Relaxed surfaces of Ag3MnI6O18 (P-1)

Miller indices refer to the conventional cell with roughly a = 6.6 Å, b = 6.9 Å, c = 10.0 Å, alpha = 73.5°, beta = 72.2°, gamma = 81.3°. A slab's termination, or an adsorbate's site, needn't be the most stable one. Unless it was free, the lattice is the bulk crystal's, which may come from another functional.

A (001) slab with I6MnO16 beyond the crystal's formula (3 Ag, 12 I, 2 Mn and 34 O atoms, net moment 9 μB), relaxed in r2SCAN:
51
Lattice="6.6121 0 0 0.9808 6.816 0 0 0 32.3399" pbc="T T F"
O 4.804 5.704 7.044
I 4.933 4.199 7.945
O 3.148 3.844 8.421
O 5.784 1.894 8.904
O 5.625 4.806 9.542
O 2.182 6.256 9.612
I 1.885 4.529 9.944
I 6.357 1.361 10.514
O 1.393 2.12 10.551
O 3.201 4.167 11.143
Mn 5.204 4.638 11.514
O 5.473 2.589 11.597
O 4.899 6.664 11.586
O 0.727 4.923 11.718
I 3.042 1.183 12.501
O 1.459 0.371 12.874
O 4.82 4.382 13.438
I 1.817 4.78 13.379
O 1.448 3.045 13.739
O 3.859 0.96 14.123
Ag 6.14 1.68 14.232
O 7.2 5.615 14.423
I 4.937 5.067 15.138
O 3.102 4.78 15.383
O 5.398 3.531 15.964
Ag 3.025 2.439 16.17
O 0.653 1.347 16.376
O 2.948 0.098 16.957
I 2.094 6.627 17.202
O 6.443 6.079 17.917
Ag 6.522 3.197 18.107
O 2.191 3.917 18.217
O 4.603 1.833 18.6
O 1.23 0.495 18.902
I 4.233 0.098 18.961
O 4.591 4.507 19.466
I 3.009 3.695 19.839
O 6.304 6.771 20.622
O 0.577 2.289 20.743
Mn 0.846 0.24 20.826
O 2.132 5.03 20.754
O 2.849 0.711 21.197
O 4.657 2.758 21.789
I 6.306 3.516 21.826
I 4.165 0.349 22.396
O 4.849 5.437 22.728
O 0.425 0.071 22.798
O 6.878 2.984 23.436
O 2.902 1.034 23.918
I 1.117 0.678 24.395
O 2.227 5.989 25.296

A (001) slab with I2O4 beyond the crystal's formula (6 Ag, 14 I, 2 Mn and 40 O atoms, net moment 10 μB), relaxed in r2SCAN:
62
Lattice="8.8413 0 0 -0.4185 10.1948 0 0 0 25.706" pbc="T T F"
O 1.256 4.63 6.528
I 0.786 3.233 7.518
O 5.056 4.199 8.447
O 0.315 8.637 8.42
O 8.329 4.017 8.504
Ag 8.391 6.295 8.456
O 2.279 3.136 8.636
O 6.595 7.909 8.799
I 7.651 9.369 9.114
I 3.591 4.863 9.194
O 0.347 1.359 9.658
O 4.332 6.615 9.909
Ag 6.703 3.209 10.126
O 1.338 6.072 10.307
Ag 1.994 8.392 10.282
O 6.082 0.896 10.362
O 2.773 0.443 10.664
O 6.891 5.608 10.67
O 3.68 4.012 10.787
O 7.973 8.952 10.86
I 1.56 1.761 10.97
I 5.795 6.982 11.088
O 0.145 3.878 11.586
O 4.338 8.987 11.655
I 5.185 0.553 11.899
I 0.535 5.619 11.896
O 0.656 1.081 12.413
O 4.92 6.209 12.525
O 5.872 3.284 12.666
Mn 3.955 4.345 12.843
O 1.197 8.377 12.772
O 2.037 5.454 12.934
Mn 8.121 9.486 12.863
O 6.622 0.352 13.04
O 7.156 7.622 13.181
O 2.997 2.555 13.293
I 7.309 3.083 13.807
I 2.699 8.212 13.81
O 7.738 4.844 14.051
O 3.09 9.953 14.12
I 6.281 6.849 14.618
I 2.093 1.875 14.736
O 4.103 4.879 14.846
O 8.396 9.819 14.919
O 0.88 3.193 15.042
O 5.185 8.223 15.036
O 6.412 2.74 15.344
Ag 1.241 5.439 15.424
O 1.896 7.758 15.399
Ag 5.792 0.427 15.58
O 7.744 7.215 15.797
O 3.306 2.277 16.048
I -0.356 8.968 16.513
I 4.425 4.462 16.592
O 5.481 5.922 16.907
O 1.374 0.5 17.07
Ag 3.685 7.536 17.25
O 3.747 9.813 17.202
O 2.919 5.194 17.286
O 7.02 9.631 17.259
I 2.868 0.403 18.188
O 1.978 9.201 19.178

A (001) slab with AgI8MnO22 beyond the crystal's formula (10 Ag, 26 I, 4 Mn and 76 O atoms, net moment 16 μB), relaxed in r2SCAN:
116
Lattice="8.8413 0 0 -0.4185 10.1948 0 0 0 34.939" pbc="T T F"
O 1.713 4.194 6.498
I 0.915 2.981 7.512
O 8.393 3.845 8.266
O 4.941 3.911 8.592
O 0.277 8.748 8.612
O 2.245 2.944 8.9
O 6.501 7.85 9.092
I 3.493 4.669 9.263
I 7.569 9.327 9.271
O 0.197 1.317 9.745
O 4.343 6.461 9.799
Ag 6.855 3.143 9.959
O 6.087 0.896 10.335
Ag 1.984 8.29 10.268
O 1.468 6.005 10.379
O 2.678 0.358 10.623
O 6.863 5.442 10.682
O 3.599 3.943 10.948
I 1.484 1.661 10.992
I 5.753 6.805 11.009
O 7.925 8.931 11.056
O 0.17 3.851 11.615
O 4.364 8.973 11.61
I 5.175 0.542 11.861
I 0.55 5.607 11.901
O 0.593 0.931 12.461
O 4.788 6.034 12.453
O 5.819 3.271 12.732
Mn 3.903 4.382 12.843
O 1.23 8.378 12.811
Mn 8.096 9.455 12.879
O 6.596 0.387 13.017
O 1.972 5.464 13.052
O 3.011 2.724 13.221
O 7.199 7.797 13.257
I 7.335 3.13 13.753
I 2.757 8.24 13.817
O 7.726 4.89 14.01
O 3.132 10.002 14.072
I 2.137 1.949 14.709
O 4.105 4.852 14.711
I 6.343 7.01 14.749
O 8.269 9.962 14.712
O 0.956 3.263 15.097
O 5.17 8.334 15.149
O 6.585 2.761 15.376
O 2 7.86 15.434
Ag 5.743 0.497 15.579
Ag 1.128 5.603 15.59
O 3.469 2.262 15.918
O 7.693 7.336 15.933
I 4.518 4.343 16.441
I -0.12 9.463 16.441
O 1.195 0.885 16.66
O 5.442 5.946 16.684
O 3.019 4.985 17.212
O 7.222 10.09 17.223
Ag 8.33 2.424 17.469
Ag 3.7 7.521 17.469
O 0.178 4.952 17.716
O 4.381 10.058 17.727
O 6.623 3.963 18.279
O 1.958 9.096 18.255
I 3.3 0.505 18.498
I 7.519 5.58 18.498
O 4.349 2.586 19.021
O -0.293 7.706 19.006
Ag 6.271 9.439 19.349
Ag 2.075 4.351 19.36
O 5.399 7.182 19.505
O 1.233 2.087 19.563
O 6.862 1.585 19.842
O 2.229 6.709 19.79
I 5.681 2.899 20.23
O 7.972 5.081 20.227
I 1.057 8.032 20.19
O 3.294 10.19 20.228
O 4.267 5.041 20.867
O -0.327 10.153 20.929
I 4.643 6.802 21.122
I 0.483 1.718 21.186
O 4.807 2.123 21.718
O 0.201 7.246 21.682
O 1.222 4.461 21.922
O 5.428 9.578 21.887
Mn 3.915 0.466 22.096
Mn 8.145 5.588 22.06
O 6.17 6.664 22.128
O 1.999 1.577 22.207
O 7.225 3.917 22.478
O 2.612 9.009 22.486
I 6.85 9.436 23.038
I 2.643 4.306 23.078
O 7.648 0.996 23.324
O 3.035 6.07 23.329
I 6.334 3.187 23.947
O 8.316 6.111 23.883
I 1.647 8.238 23.93
O 4.219 0.905 23.991
O 5.14 4.49 24.316
O 0.537 9.601 24.257
O 1.731 3.952 24.604
O 5.932 9.037 24.56
Ag 5.416 6.752 24.671
Ag 0.963 1.705 24.98
O 3.056 8.582 25.14
O 7.621 3.531 25.194
I 4.325 0.178 25.676
I -0.169 5.715 25.668
O 0.899 7.193 25.847
O 5.573 1.903 26.039
O 2.877 0.937 26.347
O 7.122 6.294 26.327
O 8.266 1.003 26.673
I 6.903 1.866 27.426
O 6.105 0.654 28.441

A (001) slab with Ag4I8 beyond the crystal's formula (10 Ag, 20 I, 2 Mn and 36 O atoms, net moment 8 μB), relaxed in r2SCAN:
68
Lattice="6.8862 0 0 -1.8835 13.0894 0 0 0 29.1216" pbc="T T F"
I 2.579 9.625 7.661
I 2.349 12.707 8.28
I 3.533 5.795 8.501
I 3.744 2.354 8.833
Ag 1.552 7.755 9.242
Ag 1.05 10.468 9.908
Ag 1.901 4.081 10.073
O 0.402 6.19 10.266
O -0.339 12.769 10.296
O -1.206 10.246 10.625
O -0.374 3.721 10.701
I 5.085 11.966 10.939
I 5.849 5.407 11.039
Ag 3.351 0.831 11.476
O 5.953 0.998 11.507
O 4.939 7.567 11.53
O 2.335 11.479 11.889
Ag 2.315 7.186 11.999
O 3.216 5.017 12.095
O 0.571 8.714 12.241
O 1.526 2.251 12.25
I -0.24 2.231 12.655
I -1.201 8.782 12.658
O -1.28 11.856 12.718
O -0.323 5.392 12.763
O 4.1 2.72 13.345
O 3.15 9.214 13.297
I 2.102 10.695 13.516
I 3.029 4.153 13.699
O 6.67 1.092 14.154
O 5.694 7.667 14.173
O 0.61 13.067 14.413
Mn -1.514 12.38 14.533
Mn -0.604 5.858 14.588
O 1.547 6.531 14.568
O 3.221 11.707 14.554
O 4.158 5.171 14.708
O -0.926 10.571 14.949
O -0.019 4.057 14.968
I 3.622 0.996 15.423
I 2.665 7.543 15.605
O 2.551 2.429 15.777
O 1.617 9.024 15.825
O -0.838 6.382 16.404
O -1.795 12.846 16.358
I 0.005 2.918 16.467
I -0.917 9.456 16.463
O 5.125 2.898 16.871
O 4.197 9.524 16.88
O 3.435 0.131 17.026
Ag 2.453 11.052 17.123
O 2.432 6.759 17.232
O 0.698 4.151 17.615
Ag 3.3 4.318 17.645
O -0.172 10.672 17.591
I -1.081 12.831 18.083
I -0.318 6.272 18.182
O 0.138 1.427 18.42
O -0.913 7.992 18.497
O 5.107 5.469 18.826
O 4.365 12.048 18.856
Ag 4.75 1.068 19.049
Ag 3.718 7.77 19.213
Ag 3.215 10.483 19.88
I 2.907 2.795 20.288
I 1.235 12.443 20.621
I 2.419 5.532 20.842
I 2.188 8.613 21.46

A (001) slab with Ag2 beyond the crystal's formula (14 Ag, 24 I, 4 Mn and 72 O atoms, net moment 18 μB), relaxed in r2SCAN:
114
Lattice="6.6121 0 0 1.9616 13.632 0 0 0 36.6266" pbc="T T F"
O 3.341 7.449 8.906
Ag 5.247 8.455 9.062
O 7.467 8.623 9.246
O 0.521 1.332 9.365
Ag 2.82 2.306 9.604
I 1.759 7.101 9.718
O 4.761 13.569 9.712
I 2.965 13.366 10.059
O 6.164 6.2 10.496
O 7.345 12.695 10.653
O 2.115 3.981 11.019
Ag 6.467 3.086 11.09
Ag 7.372 10.122 11.184
O 3.118 10.896 11.155
O 4.568 1.701 11.256
O 2.163 7.52 11.445
O 5.404 8.642 11.567
O 1.189 0.36 11.792
I 6.247 13.604 11.782
I 5.145 6.85 11.867
O 4.563 4.36 12.269
O 5.514 11.268 12.502
I 2.925 3.645 12.648
I 3.882 10.463 12.749
O 6.341 6.592 13.217
O 7.387 13.557 13.263
O 6.962 2.503 13.533
O 2.166 4.98 13.604
Mn 1.715 7.157 13.585
O 7.898 9.303 13.615
Mn 0.707 0.248 13.663
O 3.061 11.719 13.804
O 2.551 0.628 14.027
O 3.73 7.496 13.983
I 6.096 3.748 14.589
I 7.088 10.566 14.684
O 4.489 2.909 14.781
O 5.486 9.747 14.951
O 0.207 0.106 15.493
I 3.699 0.463 15.53
I 4.795 7.28 15.502
O 1.27 6.803 15.601
O 4.484 5.514 15.83
O 5.387 12.349 15.916
O 6.87 3.348 16.184
O 7.883 10.194 16.279
Ag 2.541 4.213 16.399
Ag 3.579 10.867 16.47
O 2.604 1.296 16.72
O 3.669 8.087 16.689
I 0.323 0.727 17.246
I 1.364 7.46 17.301
O 5.125 0.366 17.461
O 6.162 7.179 17.607
O 2.775 12.792 18
O 1.841 5.92 18.123
Ag 6.05 4.878 18.313
Ag 7.031 11.694 18.313
O 3.647 3.835 18.503
O 4.675 10.595 18.627
O 5.939 2.577 19.02
O 6.975 9.389 19.166
I 4.125 2.295 19.325
I 5.166 9.028 19.381
O 1.819 1.668 19.938
O 2.884 8.459 19.907
Ag 2.948 5.542 20.227
Ag 3.871 12.52 20.156
O 6.179 13.193 20.348
O 5.23 6.407 20.442
O 2.062 11.039 20.711
O 1.004 4.241 20.796
O 4.218 2.952 21.025
I 0.694 2.475 21.124
I 1.789 9.293 21.096
O 5.281 9.65 21.134
O 0.002 0.008 21.675
O 0.999 6.846 21.845
I 6.974 12.821 21.942
I 6.004 6.007 22.038
O 1.758 2.259 22.643
O 2.937 9.128 22.599
O 4.389 11.669 22.823
O 4.202 0.452 23.011
Mn 3.774 2.599 23.042
O 3.322 4.775 23.022
Mn 4.781 9.508 22.963
O 5.139 7.252 23.094
O 5.759 3.163 23.409
O 6.675 9.83 23.363
I 3.568 12.924 23.877
I 2.563 6.11 23.979
O 1.936 12.119 24.125
O 0.925 5.395 24.357
I 6.955 2.905 24.76
O 4.3 9.396 24.834
I 7.815 9.784 24.844
O 6.696 1.113 25.06
O 3.325 2.235 25.182
O 7.532 8.054 25.371
Ag 6.69 13.266 25.443
Ag 5.634 6.67 25.537
O 4.332 12.491 25.472
O 3.374 5.775 25.608
O 6.717 10.693 25.974
O 5.936 3.555 26.13
I 4.484 10.022 26.568
I 3.73 2.654 26.908
O 2.689 9.819 26.914
Ag 2.668 7.449 27.023
O 4.967 8.423 27.261
O 4.633 1.132 27.381
Ag 0.241 1.301 27.565
O 2.147 2.306 27.721

A (001) slab with Ag4I2O6 beyond the crystal's formula (10 Ag, 14 I, 2 Mn and 42 O atoms, net moment 10 μB), relaxed in r2SCAN:
68
Lattice="6.6121 0 0 1.9616 13.632 0 0 0 29.1678" pbc="T T F"
O 4.744 3.539 7.468
I 4.186 4.872 8.585
Ag 5.748 2.108 8.743
O 2.428 4.536 8.708
O 0.567 1.372 10.12
O 4.703 4.033 10.118
O 3.558 6.974 10.215
Ag 2.981 2.401 10.254
O 1.242 8.383 10.258
O 2.857 0.041 10.417
Ag 3.766 9.216 10.551
I 1.809 6.752 10.809
I 3.065 13.412 10.861
O 7.429 12.716 11.535
O 6.265 6.074 11.552
Ag 6.347 3.348 11.827
O 2.041 3.953 12.044
Ag 7.369 10 11.958
O 3.224 10.86 12.032
O 4.632 1.717 12.238
O 5.391 8.593 12.376
O 2.175 7.222 12.535
O 1.27 0.388 12.559
I 6.308 13.605 12.674
I 5.143 6.81 12.779
O 4.494 4.4 13.334
O 5.596 11.173 13.388
I 2.878 3.603 13.626
I 3.958 10.407 13.67
O 6.261 6.659 14.221
O 7.364 13.463 14.185
O 0.38 2.444 14.488
O 7.879 9.257 14.473
Mn 0.787 0.273 14.597
Mn 1.676 7.043 14.571
O 2.083 4.873 14.68
O 3.157 11.691 14.695
O 2.814 0.657 14.947
O 3.673 7.485 14.983
I 6.197 3.713 15.542
I 7.079 10.541 15.498
O 4.581 2.917 15.834
O 5.441 9.775 15.779
I 3.932 0.506 16.389
I 4.728 7.344 16.494
O 0.288 0.095 16.633
O 1.193 6.929 16.608
O 5.646 12.356 16.792
O 4.443 5.599 16.929
O 7.035 3.363 17.124
O 7.812 10.088 17.135
Ag 3.668 10.948 17.21
Ag 2.729 3.968 17.341
O 2.811 1.243 17.615
O 3.608 8.233 17.633
I 1.359 7.537 18.307
I 0.654 0.564 18.358
Ag 7.271 11.733 18.617
O 6.218 7.276 18.751
Ag 6.094 4.915 18.914
O 3.183 12.566 18.909
O 5.518 0.342 18.953
O 4.373 3.284 19.05
O 1.896 5.945 19.048
Ag 3.327 5.208 20.425
O 6.647 2.78 20.46
I 4.889 2.445 20.583
O 4.331 3.777 21.7

A (001) slab with Ag2I2O6 beyond the crystal's formula (8 Ag, 14 I, 2 Mn and 42 O atoms, net moment 8 μB), relaxed in r2SCAN:
66
Lattice="8.8413 0 0 -0.4185 10.1948 0 0 0 29.1678" pbc="T T F"
O 8.027 3.896 7.578
I 0.473 3.488 8.799
Ag 6.281 4.472 8.797
O 1.408 5.03 8.849
O 8.262 3.823 10.246
O 4.78 3.88 10.203
Ag 8.443 6.223 10.259
O 0.398 8.634 10.393
O 2.273 2.924 10.684
O 6.71 7.808 10.679
I 3.249 4.448 10.985
I 7.694 9.342 10.991
O 0.253 1.19 11.458
O 4.28 6.574 11.533
Ag 6.714 3.093 11.909
O 6.09 0.836 12.048
Ag 2.253 8.23 11.954
O 1.292 5.962 12.107
O 6.795 5.435 12.269
O 2.756 0.379 12.374
I 1.514 1.649 12.687
O 3.695 3.888 12.697
I 5.676 6.806 12.676
O 7.906 8.917 12.774
O 4.366 8.953 13.35
O 0.11 3.823 13.448
I 5.194 0.524 13.596
I 0.472 5.583 13.698
O 0.637 0.906 14.185
O 4.816 6.036 14.169
O 5.866 3.274 14.434
O 1.266 8.356 14.422
Mn 3.927 4.377 14.557
Mn 8.149 9.454 14.611
O 6.628 0.362 14.734
O 1.968 5.474 14.746
O 3.016 2.73 14.983
O 7.26 7.795 14.999
I 2.763 8.248 15.47
I 7.301 3.112 15.571
O 3.124 10.008 15.72
O 7.71 4.878 15.818
O 4.17 4.914 16.394
I 2.139 1.987 16.481
I 6.4 7.025 16.492
O 8.381 9.943 16.471
O 0.897 3.257 16.794
O 5.281 8.396 16.899
O 6.404 2.8 17.12
O 1.943 7.869 17.061
Ag 0.981 5.601 17.214
Ag 5.781 0.543 17.258
O 7.797 7.257 17.635
O 3.4 2.445 17.71
I 4.382 4.489 18.177
I -0.014 9.382 18.183
O 1.38 0.712 18.484
O 5.366 6.022 18.489
O 2.836 5.197 18.775
Ag 3.633 7.608 18.909
O 3.814 10.008 18.922
O 7.296 9.95 18.965
O 1.827 8.801 20.319
I 3.18 0.148 20.369
Ag 5.795 9.359 20.371
O 4.049 9.935 21.59

A (001) slab with Ag2I2O6 beyond the crystal's formula (8 Ag, 14 I, 2 Mn and 42 O atoms, net moment 8 μB), relaxed in r2SCAN:
66
Lattice="6.8862 0 0 -1.8835 13.0894 0 0 0 29.1678" pbc="T T F"
O 2.588 8.401 7.666
O 3.131 10.975 8.725
I 3.692 9.274 8.834
Ag 1.232 7.264 8.881
Ag 1.097 10.636 10.238
O 0.541 5.883 10.295
O 2.735 8.851 10.324
O -0.25 12.732 10.382
O -1.322 10.29 10.567
O 6.137 3.533 10.798
I 5.861 5.31 11.017
I 5.071 12.049 10.956
O 5.215 7.571 11.392
O 5.946 0.973 11.588
Ag 3.251 0.662 11.945
Ag 2.269 7.149 11.926
O 3.45 5.105 12.096
O 2.457 11.554 12.098
O 1.503 2.229 12.299
O 0.609 8.85 12.362
I -0.253 2.236 12.71
I -1.178 8.781 12.653
O -1.342 11.84 12.724
O -0.378 5.312 12.752
O 4.1 2.689 13.313
O 3.212 9.234 13.478
I 3.073 4.165 13.613
I 2.159 10.704 13.686
O 5.655 7.614 14.127
O 6.656 1.086 14.222
O 1.549 6.601 14.401
O 0.587 13.052 14.412
Mn -0.588 5.847 14.584
Mn -1.53 12.391 14.584
O 4.161 5.093 14.766
O 3.239 11.731 14.756
O -0.947 10.608 14.946
O 0.055 4.08 15.041
I 3.55 0.989 15.482
I 2.636 7.529 15.555
O 2.497 2.459 15.69
O 1.609 9.004 15.854
O -0.799 6.382 16.416
O -1.719 12.942 16.444
I 0.001 2.913 16.515
I -0.924 9.457 16.458
O 5.1 2.844 16.806
O 4.206 9.465 16.869
O 3.252 0.139 17.07
O 2.259 6.589 17.072
Ag 3.44 4.544 17.242
Ag 2.459 11.031 17.223
O -0.237 10.721 17.579
O 0.494 4.122 17.776
I -0.152 6.384 18.151
I -1.245 12.734 18.212
O -0.427 8.16 18.37
O 0.145 1.403 18.6
O 2.974 2.842 18.843
O 4.076 12.051 18.786
Ag 4.612 1.057 18.93
O 5.168 5.811 18.873
I 2.018 2.42 20.334
Ag 4.478 4.429 20.287
O 2.578 0.718 20.442
O 3.121 3.293 21.502

A (001) slab with Ag beyond the crystal's formula (7 Ag, 12 I, 2 Mn and 36 O atoms, net moment 9 μB), relaxed in r2SCAN:
57
Lattice="6.6121 0 0 0.9808 6.816 0 0 0 32.8658" pbc="T T F"
O 5.013 5.944 7.46
O 0.708 4.524 7.631
Ag 6.471 0.018 7.728
I 5.546 4.326 8.061
O 3.335 3.539 8.707
Ag 3.42 0.779 9.198
O 5.772 1.623 9.21
O 2.505 6.148 9.445
O 5.776 4.816 9.815
I 2.232 4.388 9.879
O 1.556 1.979 10.519
I 6.541 1.213 10.845
O 3.343 4.283 11.352
O 3.927 0.076 11.666
O 5.727 2.488 11.847
Mn 5.291 4.688 11.756
O 7.22 5.054 12.124
I 3.09 1.324 12.737
O 1.476 0.498 12.949
I 1.712 4.851 13.623
O 4.818 4.443 13.661
O 1.426 3.092 13.972
O 3.859 0.917 14.332
Ag 6.165 1.69 14.562
O 7.223 5.67 14.824
I 4.928 5.059 15.395
O 3.127 4.71 15.673
O 5.444 3.503 16.158
Ag 3.025 2.439 16.433
O 0.606 1.375 16.707
O 2.923 0.168 17.193
I 2.103 6.635 17.471
O 6.42 6.024 18.042
Ag 6.497 3.188 18.304
O 2.191 3.961 18.534
O 4.625 1.786 18.894
I 4.338 0.027 19.243
O 1.233 0.435 19.205
O 4.574 4.379 19.917
I 2.96 3.554 20.129
O 6.423 6.64 20.742
O 6.935 2.39 21.019
Mn 0.759 0.189 21.109
O 2.123 4.802 21.2
O 2.707 0.595 21.513
I 6.121 3.664 22.021
O 4.494 2.899 22.347
I 3.818 0.489 22.987
O 0.275 0.062 23.05
O 4.526 5.546 23.421
O 6.891 3.255 23.656
Ag 2.63 4.099 23.668
O 2.715 1.338 24.158
I 0.504 0.552 24.805
Ag 6.191 4.86 25.138
O 5.343 0.353 25.235
O 2.018 5.749 25.406

A (001) slab with Ag4I4O12 beyond the crystal's formula (10 Ag, 16 I, 2 Mn and 48 O atoms, net moment 8 μB), relaxed in r2SCAN:
76
Lattice="6.8862 0 0 -1.8835 13.0894 0 0 0 29.1678" pbc="T T F"
O 1.826 11.341 7.161
O 3.852 1.695 7.268
I 3.368 10.635 7.768
O 4.176 12.07 8.512
Ag 0.889 12.808 8.561
I 4.64 2.383 8.719
O 4.009 4.079 8.885
O 2.796 9.732 9.227
O 3.489 1.654 9.939
Ag 0.911 10.289 10.149
Ag 2.068 3.795 10.181
O 0.671 6.244 10.342
O -0.487 12.875 10.35
O -0.248 3.726 10.637
O -1.256 10.296 10.649
I 6.066 5.456 10.947
I 4.97 11.992 10.994
O 5.989 1.051 11.532
O 4.975 7.567 11.516
Ag 2.304 7.183 11.896
Ag 3.197 0.58 11.991
O 3.368 4.989 12.035
O 2.324 11.495 12.048
O 0.543 8.78 12.26
O 1.538 2.262 12.384
I -0.244 2.255 12.722
O -0.337 5.356 12.736
I -1.231 8.788 12.673
O -1.309 11.883 12.761
O 4.137 2.699 13.403
O 3.127 9.188 13.351
I 3.088 4.165 13.639
I 2.085 10.665 13.65
O 6.618 1.099 14.206
O 5.701 7.663 14.177
O 1.552 6.578 14.478
O 0.579 13.051 14.473
Mn -0.578 5.86 14.579
Mn -1.541 12.378 14.589
O 4.189 5.187 14.694
O 3.216 11.66 14.69
O 0.033 4.049 14.962
O -0.934 10.576 14.991
I 3.563 0.984 15.529
I 2.682 7.573 15.518
O 2.514 2.45 15.765
O 1.641 9.05 15.816
I 0.009 2.894 16.445
O -0.81 6.356 16.406
O -1.781 12.882 16.432
I -0.888 9.45 16.494
O 5.113 2.886 16.783
O 4.225 9.458 16.908
O 3.283 0.159 17.133
O 2.444 6.743 17.12
Ag 3.455 4.568 17.177
Ag 2.463 11.055 17.271
O 0.662 4.098 17.636
O -0.207 10.671 17.652
I -0.202 6.246 18.173
I -1.298 12.782 18.221
O 0.013 1.423 18.531
O -0.863 7.942 18.519
O 5.254 5.363 18.818
O 4.097 11.994 18.826
Ag 4.583 1.354 18.987
Ag 3.857 7.949 19.019
O 3.162 3.494 19.229
O 1.971 8.506 19.94
O 2.642 1.07 20.283
I 2.011 2.765 20.449
Ag 3.879 5.43 20.606
O 0.591 6.168 20.656
I 1.4 7.603 21.4
O 2.799 3.454 21.9
O 2.941 6.897 22.007

A (001) slab with Ag2I6MnO18 beyond the crystal's formula (5 Ag, 12 I, 2 Mn and 36 O atoms, net moment 7 μB), relaxed in r2SCAN:
55
Lattice="6.6121 0 0 0.9808 6.816 0 0 0 32.3399" pbc="T T F"
O 5.207 6.078 7.395
O 0.948 4.614 7.768
I 5.742 4.475 7.951
O 3.475 3.772 8.475
Ag 3.475 0.961 8.881
O 5.711 1.796 8.989
O 2.644 6.37 9.365
I 2.34 4.603 9.615
O 5.855 4.884 9.772
O 1.535 2.156 10.331
I 6.527 1.364 10.539
O 3.49 4.365 11.162
O 5.677 2.596 11.649
Mn 5.303 4.672 11.558
O 5.004 6.772 11.558
O 7.165 5.026 11.96
I 3.12 1.257 12.512
O 1.522 0.441 12.778
O 4.836 4.448 13.41
I 1.718 4.813 13.406
O 1.475 3.047 13.761
O 3.895 0.983 14.139
Ag 6.184 1.713 14.268
O 7.248 5.607 14.649
I 4.957 5.087 15.149
O 3.148 4.737 15.391
O 5.453 3.529 15.909
Ag 3.025 2.439 16.17
O 0.597 1.349 16.431
O 2.902 0.141 16.949
I 2.074 6.607 17.191
O 6.395 6.087 17.691
Ag 6.479 3.165 18.072
O 2.155 3.895 18.201
O 4.575 1.83 18.579
I 4.332 0.064 18.934
O 1.214 0.43 18.93
O 4.528 4.437 19.562
I 2.93 3.621 19.828
O 6.478 6.668 20.38
O 0.373 2.281 20.691
Mn 0.747 0.206 20.782
O 2.027 4.922 20.782
O 2.56 0.512 21.178
I 6.136 3.514 21.801
O 4.515 2.721 22.009
O 1.176 6.81 22.567
I 3.71 0.275 22.725
O 4.387 5.323 22.975
O 6.951 3.081 23.351
Ag 2.575 3.917 23.459
O 2.575 1.105 23.865
I 0.309 0.403 24.388
O 5.103 0.264 24.572
O 1.824 5.615 24.945

A (001) slab with AgI8MnO22 beyond the crystal's formula (10 Ag, 26 I, 4 Mn and 76 O atoms, net moment 16 μB), relaxed in r2SCAN:
116
Lattice="8.8413 0 0 -0.4185 10.1948 0 0 0 34.939" pbc="T T F"
O 1.378 4.509 6.632
I 0.78 3.14 7.588
O 0.031 8.545 8.418
O 8.302 3.969 8.504
O 4.948 4.001 8.572
Ag 8.487 6.277 8.553
O 2.2 2.995 8.802
O 6.383 7.881 9.085
I 7.501 9.345 9.249
I 3.514 4.752 9.293
O 0.295 1.178 9.639
O 4.324 6.479 9.856
Ag 6.687 3.148 10.149
O 1.344 5.787 10.291
O 6.102 0.875 10.386
O 6.889 5.526 10.632
O 2.774 0.378 10.692
O 3.638 3.929 10.928
I 1.512 1.602 10.957
O 7.896 8.897 11.002
I 5.745 6.856 11.055
O 4.455 8.952 11.734
O 0.099 3.807 11.756
I 5.197 0.526 11.93
I 0.552 5.565 11.91
O 0.58 0.899 12.412
O 4.839 6.011 12.472
O 5.869 3.294 12.731
Mn 3.925 4.357 12.847
O 1.144 8.327 12.867
Mn 8.114 9.429 12.852
O 2.036 5.455 12.976
O 6.638 0.426 13.065
O 3.026 2.715 13.202
O 7.178 7.802 13.24
I 7.363 3.142 13.797
I 2.707 8.227 13.795
O 7.735 4.903 14.085
O 3.072 9.99 14.071
I 2.142 1.949 14.7
O 4.113 4.832 14.709
O 8.286 9.96 14.695
I 6.333 7.021 14.755
O 0.995 3.289 15.105
O 5.163 8.343 15.154
O 6.563 2.773 15.399
O 2.02 7.822 15.444
Ag 5.737 0.5 15.59
Ag 1.118 5.617 15.61
O 3.492 2.237 15.893
O 7.69 7.358 15.927
I 4.524 4.334 16.444
I -0.107 9.469 16.422
O 1.214 0.893 16.634
O 5.454 5.934 16.681
O 3.021 4.983 17.205
O 7.243 10.11 17.211
Ag 8.33 2.424 17.469
Ag 3.7 7.521 17.469
O 0.157 4.933 17.728
O 4.379 10.06 17.734
O 6.604 3.955 18.305
O 1.945 9.108 18.258
I 3.295 0.513 18.495
I 7.506 5.574 18.517
O 4.326 2.611 19.046
O -0.291 7.685 19.012
Ag 2.081 4.348 19.349
Ag 6.282 9.426 19.329
O 1.255 2.075 19.54
O 5.38 7.22 19.495
O 6.823 1.559 19.834
O 2.236 6.7 19.784
O 3.705 0.016 20.23
I 5.676 2.899 20.239
O 7.955 5.083 20.244
I 1.066 8.021 20.184
O 4.327 5.053 20.868
O -0.335 10.14 20.854
I 0.455 1.706 21.142
I 4.693 6.816 21.143
O 4.792 2.133 21.737
O 0.222 7.24 21.699
O 1.18 4.422 21.874
O 5.364 9.588 21.963
Mn 3.893 0.491 22.092
Mn 8.127 5.613 22.087
O 6.256 6.716 22.072
O 1.949 1.554 22.208
O 7.238 3.949 22.527
O 2.561 9.032 22.467
I 2.621 4.322 23.009
I 6.848 9.477 23.029
O 7.719 1.041 23.183
O 2.944 6.091 23.205
O 8.344 6.145 23.937
I 1.655 8.186 23.884
O 4.18 0.919 24.011
I 6.306 3.245 23.982
O 5.044 4.47 24.247
O 0.51 9.517 24.307
O 1.716 3.973 24.553
O 6.056 9.256 24.648
Ag 1.131 1.7 24.79
O 3.075 8.563 25.083
O 7.523 3.669 25.3
I 4.304 0.096 25.646
I -0.101 5.698 25.69
O 1.016 7.161 25.854
O 5.618 1.852 26.137
O 2.87 0.847 26.367
O 8.357 0.878 26.435
Ag 7.754 8.766 26.386
O 7.368 6.497 26.521
I 7.038 1.708 27.351
O 6.44 0.339 28.307
